NaAs3O4Br2 (Amm2)

NaAs3O4Br2 was derived from NaSb3O4Br2 (Amm2; itself a constructed crystal) by replacing Sb by As.

We optimised the atoms and lattice with plane-wave HSE06 in our DFT code, keeping the symmetry. We then ran the hybrid DD-RSH-CAM+SOC (our DFT code) on the result. For comparison we relaxed it with r2SCAN (our DFT code).

Computing times, on virtual CPUs of a shared AMD EPYC server
Method | k-points | One run
HSE06 (our DFT code) | 4×5×5 | 81 s on 2 CPUs
HSE06 (VASP) | 3×3×3 | not given
r2SCAN (our DFT code) | 4×5×5 | 69 s on 1 CPU
rSCAN (GPAW) | 4×5×5 | not given
mTASK (VASP) | 4×5×5 | not given
DD-RSH-CAM+SOC (our DFT code) | 3×3×3 | 5.4 min on 2 CPUs
One run is the wall time to compute the 10-atom cell from scratch, at fixed geometry with those k-points, plus any analysis of its bands, orbitals and charges, which differs between methods. One run of DD-RSH-CAM+SOC (our DFT code) leaves out the run for its permittivity. Semilocal runs correct the energies, forces and stresses of HSE06 (VASP) for a coarse k-mesh, and a single run's time leaves them out.

A machine-learned potential finds that this structure, once disturbed, distorts and gains at least 105 meV per atom. The formation energy's elemental references include the Br2 molecule. DD-RSH-CAM is a range-separated dielectric-dependent hybrid on PBE, with full exact exchange at short range and a share 1/ε∞ at long range. Its range is here the published mean, and isn't fitted. By the cell's electronic permittivity in r2SCAN, 1/ε∞ is 16.8%.

The crystal is orthorhombic (Amm2). Its primitive cell in POSCAR format:
NaAs3O4Br2
1.0
5.0755 0 0
0 2.547 6.1603
0 -2.547 6.1603
O Na Br As
4 1 2 3
Direct
0.7386 0.8553 0.3815
0.2614 0.3815 0.8553
0.2614 0.8553 0.3815
0.7386 0.3815 0.8553
0 0.987 0.987
0 0.3422 0.3422
0.5 0.8629 0.8629
0 0.6923 0.6923
0.5 0.5456 0.5456
0.5 0.1947 0.1947

Na has 4 Br at 2.96 to 3.11 and 4 O at 2.49 Å; As has 4 O at 1.93 to 2.04 Å.

At 0 K, PBEsol in our DFT code finds it unstable, with imaginary vibration at the zone centre (down to 127i cm⁻¹).

Property | HSE06 | r2SCAN | DD-RSH-CAM+SOC
Band gap (eV) | 2.03 | 1.43 | 2.46
Formation energy (eV/atom) | −0.999 | −1.108 | n/a
Volume per atom (Å³) | 15.93 | 15.91 | n/a
Harmonic-mean electron mass (m_e) | n/a | 0.439 | n/a
Harmonic-mean hole mass (m_e) | n/a | 0.99 | n/a

In HSE06 the gap is indirect.